Relaxed structures: Fm-3m NaCl(100) on Pm-3m LaAlO3(110)

4 cells of NaCl(100) on 3 of LaAlO3(110), with [001] along [1-10]; the film is strained by +2.0% and −3.8% in the plane and +0.7% along its normal. The learned potential PET-MAD placed the film on the substrate, for up to three pairs of terminations. DFT then relaxed up to 6 Å on each side of the interface, with the rest of the substrate held and the rest of the film rigid, and the same atoms of each slab alone.

The interface (21 Al, 28 Cl, 21 La, 28 Na and 63 O atoms), relaxed in r2SCAN+rVV10:
161
Lattice="0 5.3384 0 -11.3245 0 0 0 0 50.4" pbc="T T F"
O -9.436 4.324 6.68
O -5.662 4.324 6.68
O -1.887 4.324 6.68
O -7.549 2.528 7.581
O -3.774 2.528 7.581
O 0.001 2.528 7.581
La -7.549 5.275 7.645
La -3.774 5.275 7.645
La 0.001 5.275 7.645
Al -9.435 2.824 7.754
Al -5.661 2.824 7.754
Al -1.886 2.824 7.754
O -9.435 1.278 8.889
O -5.661 1.278 8.889
O -1.886 1.278 8.889
O -9.437 3.895 9.206
O -5.662 3.895 9.206
O -1.887 3.895 9.206
Al -9.436 0.003 10.364
O -7.549 0.019 10.365
Al -5.661 0.003 10.364
O -3.774 0.019 10.365
Al -1.886 0.003 10.364
O 0 0.019 10.365
La -7.551 2.647 10.39
La -3.777 2.647 10.39
La -0.002 2.647 10.39
O -9.436 1.38 11.658
O -5.662 1.38 11.658
O -1.887 1.38 11.658
O -9.435 4.064 11.773
O -5.66 4.064 11.773
O -1.885 4.064 11.773
La -7.55 0 13.041
La -3.775 0 13.041
La 0 0 13.041
Al -9.437 2.669 13.041
O -7.55 2.669 13.041
Al -5.662 2.669 13.041
O -3.775 2.669 13.041
Al -1.887 2.669 13.041
O 0 2.669 13.041
O -9.437 1.335 14.375
O -5.662 1.335 14.375
O -1.887 1.335 14.375
O -9.437 4.004 14.375
O -5.662 4.004 14.375
O -1.887 4.004 14.375
Al -9.437 0 15.71
O -7.55 0 15.71
Al -5.662 0 15.71
O -3.775 0 15.71
Al -1.887 0 15.71
O 0 0 15.71
La -7.55 2.669 15.71
La -3.775 2.669 15.71
La 0 2.669 15.71
O -9.437 1.335 17.044
O -5.662 1.335 17.044
O -1.887 1.335 17.044
O -9.437 4.004 17.044
O -5.662 4.004 17.044
O -1.887 4.004 17.044
La -7.55 0 18.379
La -3.775 0 18.379
La 0 0 18.379
Al -9.437 2.669 18.379
O -7.55 2.669 18.379
Al -5.662 2.669 18.379
O -3.775 2.669 18.379
Al -1.887 2.669 18.379
O 0 2.669 18.379
O -1.88 4.099 19.624
O -9.453 4.058 19.656
O -5.654 4.055 19.666
O -9.436 1.378 19.754
O -5.642 1.387 19.804
O -1.91 1.406 19.799
O -7.539 0.029 21.011
La -7.538 2.635 21.046
La -11.3 2.654 20.992
Al -9.403 0.006 21.053
Al -1.911 0 21.052
O -11.31 0.06 21.071
La -3.814 2.652 21.074
Al -5.677 5.311 21.106
O -3.801 5.314 21.118
O -9.394 3.909 22.226
O -1.826 3.879 22.159
O -5.775 3.841 22.268
O -9.345 1.259 22.53
O -1.943 1.211 22.567
O -5.706 1.226 22.651
O -11.307 2.474 23.616
Al -9.465 2.807 23.641
Al -1.854 2.79 23.557
O -3.744 2.647 23.698
La -0.004 5.287 23.665
Al -5.661 2.781 23.78
La -7.555 5.289 23.891
La -3.746 5.297 23.928
O -7.627 2.54 24.016
O -1.768 4.112 24.758
O -9.585 4.244 24.781
O -5.632 4.336 24.77
Cl -5.4 1.838 26.165
Na -8.082 2.492 26.599
Cl -10.866 1.917 26.821
Na -2.21 2.813 26.775
Na -10.559 4.596 26.915
Na -5.337 4.599 27.02
Cl -2.763 0.098 27.129
Cl -7.922 5.117 27.141
Na -10.875 2.185 29.673
Cl -8.027 2.314 29.703
Cl -2.406 2.41 29.731
Cl -10.896 4.86 29.712
Na -5.219 2.204 29.792
Cl -5.249 4.883 29.776
Na -8.069 4.979 29.813
Na -2.401 5.07 29.771
Cl -10.891 2.279 32.545
Na -8.059 2.279 32.545
Cl -5.228 2.279 32.545
Na -2.397 2.279 32.545
Na -10.891 4.948 32.545
Cl -8.059 4.948 32.545
Na -5.228 4.948 32.545
Cl -2.397 4.948 32.545
Na -10.891 2.279 35.34
Cl -8.059 2.279 35.34
Na -5.228 2.279 35.34
Cl -2.397 2.279 35.34
Cl -10.891 4.948 35.34
Na -8.059 4.948 35.34
Cl -5.228 4.948 35.34
Na -2.397 4.948 35.34
Cl -10.891 2.279 38.135
Na -8.059 2.279 38.135
Cl -5.228 2.279 38.135
Na -2.397 2.279 38.135
Na -10.891 4.948 38.135
Cl -8.059 4.948 38.135
Na -5.228 4.948 38.135
Cl -2.397 4.948 38.135
Na -10.877 2.285 40.947
Cl -8.057 2.281 40.914
Na -5.214 2.285 40.947
Cl -2.395 2.281 40.914
Cl -10.889 4.95 40.914
Na -8.046 4.954 40.947
Cl -5.226 4.95 40.914
Na -2.383 4.954 40.947
Na -8.053 2.281 43.665
Na -2.391 2.281 43.665
Na -10.884 4.95 43.665
Na -5.222 4.95 43.665
Cl -10.885 2.28 43.774
Cl -5.222 2.28 43.774
Cl -8.053 4.949 43.774
Cl -2.391 4.949 43.774

The strained slab of Fm-3m NaCl(100) alone (28 Cl and 28 Na atoms), relaxed in r2SCAN+rVV10:
56
Lattice="0 5.3384 0 -11.3245 0 0 0 0 30.24" pbc="T T F"
Cl -10.894 2.277 6.69
Cl -5.238 2.277 6.691
Cl -8.067 4.947 6.696
Cl -2.4 4.946 6.689
Na -8.072 2.274 6.798
Na -2.404 2.28 6.801
Na -10.889 4.947 6.805
Na -5.232 4.948 6.805
Na -10.902 2.273 9.506
Cl -8.077 2.274 9.544
Na -5.238 2.276 9.506
Cl -2.408 2.273 9.544
Cl -10.906 4.944 9.547
Na -8.07 4.944 9.507
Cl -5.239 4.944 9.545
Na -2.407 4.942 9.504
Cl -10.907 2.274 12.322
Na -8.076 2.274 12.322
Cl -5.245 2.274 12.322
Na -2.414 2.274 12.322
Na -10.907 4.943 12.322
Cl -8.076 4.943 12.322
Na -5.245 4.943 12.322
Cl -2.414 4.943 12.322
Na -10.907 2.274 15.117
Cl -8.076 2.274 15.117
Na -5.245 2.274 15.117
Cl -2.414 2.274 15.117
Cl -10.907 4.943 15.117
Na -8.076 4.943 15.117
Cl -5.245 4.943 15.117
Na -2.414 4.943 15.117
Cl -10.907 2.274 17.911
Na -8.076 2.274 17.911
Cl -5.245 2.274 17.911
Na -2.414 2.274 17.911
Na -10.907 4.943 17.911
Cl -8.076 4.943 17.911
Na -5.245 4.943 17.911
Cl -2.414 4.943 17.911
Na -10.893 2.28 20.724
Cl -8.074 2.276 20.691
Na -5.231 2.28 20.724
Cl -2.412 2.276 20.691
Cl -10.905 4.946 20.691
Na -8.062 4.949 20.724
Cl -5.243 4.946 20.691
Na -2.4 4.949 20.724
Na -8.07 2.276 23.442
Na -2.407 2.276 23.442
Na -10.901 4.945 23.442
Na -5.239 4.945 23.442
Cl -10.901 2.275 23.551
Cl -5.239 2.275 23.551
Cl -8.07 4.944 23.551
Cl -2.408 4.944 23.551
